Relaxed crystal structures

CsAuUTe3 (Cmcm), relaxed in PBE:
{"group": "Cmcm", "cell": {"a": 4.439, "b": 17.416, "c": 11.444}, "sites": [["Au", "4c", 0, 0.465, 0.25], ["Cs", "4c", 0, 0.7524, 0.25], ["U", "4a", 0, 0, 0], ["Te", "4c", 0, 0.065, 0.25], ["Te", "8f", 0, 0.3798, 0.0467]]}

Cs2ZrTe3 (Cmcm), relaxed in PBE:
{"group": "Cmcm", "cell": {"a": 4.869, "b": 17.367, "c": 16.185}, "sites": [["Zr", "4c", 0, 0.4586, 0.25], ["Cs", "4c", 0, 0.7414, 0.25], ["Cs", "4a", 0, 0, 0], ["Te", "4c", 0, 0.0476, 0.25], ["Te", "8f", 0, 0.3663, 0.1172]]}

CsKHfTe3 (Cmcm), relaxed in PBE:
{"group": "Cmcm", "cell": {"a": 4.752, "b": 17.611, "c": 14.296}, "sites": [["Hf", "4c", 0, 0.4607, 0.25], ["Cs", "4c", 0, 0.7434, 0.25], ["K", "4a", 0, 0, 0], ["Te", "4c", 0, 0.051, 0.25], ["Te", "8f", 0, 0.3714, 0.0991]]}

Cs2SnTe3 (Cmcm), relaxed in PBE:
{"group": "Cmcm", "cell": {"a": 4.699, "b": 17.561, "c": 15.773}, "sites": [["Sn", "4c", 0, 0.4362, 0.25], ["Cs", "4c", 0, 0.7309, 0.25], ["Cs", "4a", 0, 0, 0], ["Te", "4c", 0, 0.0401, 0.25], ["Te", "8f", 0, 0.3524, 0.1057]]}

Cs2TaSbTe2 (Cmcm), relaxed in PBE:
{"group": "Cmcm", "cell": {"a": 4.658, "b": 17.212, "c": 15.925}, "sites": [["Ta", "4c", 0, 0.4466, 0.25], ["Cs", "4c", 0, 0.7237, 0.25], ["Cs", "4a", 0, 0, 0], ["Sb", "4c", 0, 0.03, 0.25], ["Te", "8f", 0, 0.3573, 0.1181]]}

Cs2HfTe3 (Cmcm), no spin, relaxed in PBE:
{"group": "Cmcm", "cell": {"a": 14.182, "b": 10.227, "c": 7.712}, "sites": [["Cs", "8g", 0.1542, 0.666, 0.25], ["Hf", "4c", 0, 0.0807, 0.25], ["Te", "4c", 0, 0.3445, 0.25], ["Te", "8e", 0.1383, 0, 0]]}

CsBaLuTe3 (Cmcm), relaxed in PBE:
{"group": "Cmcm", "cell": {"a": 5.014, "b": 17.401, "c": 13.967}, "sites": [["Lu", "4c", 0, 0.4712, 0.25], ["Cs", "4c", 0, 0.7538, 0.25], ["Ba", "4a", 0, 0, 0], ["Te", "4c", 0, 0.0638, 0.25], ["Te", "8f", 0, 0.3772, 0.0843]]}

CsRaInTe3 (Cmcm), relaxed in PBE:
{"group": "Cmcm", "cell": {"a": 4.882, "b": 17.293, "c": 14.036}, "sites": [["In", "4c", 0, 0.4543, 0.25], ["Cs", "4c", 0, 0.7451, 0.25], ["Ra", "4a", 0, 0, 0], ["Te", "4c", 0, 0.0567, 0.25], ["Te", "8f", 0, 0.3657, 0.0849]]}
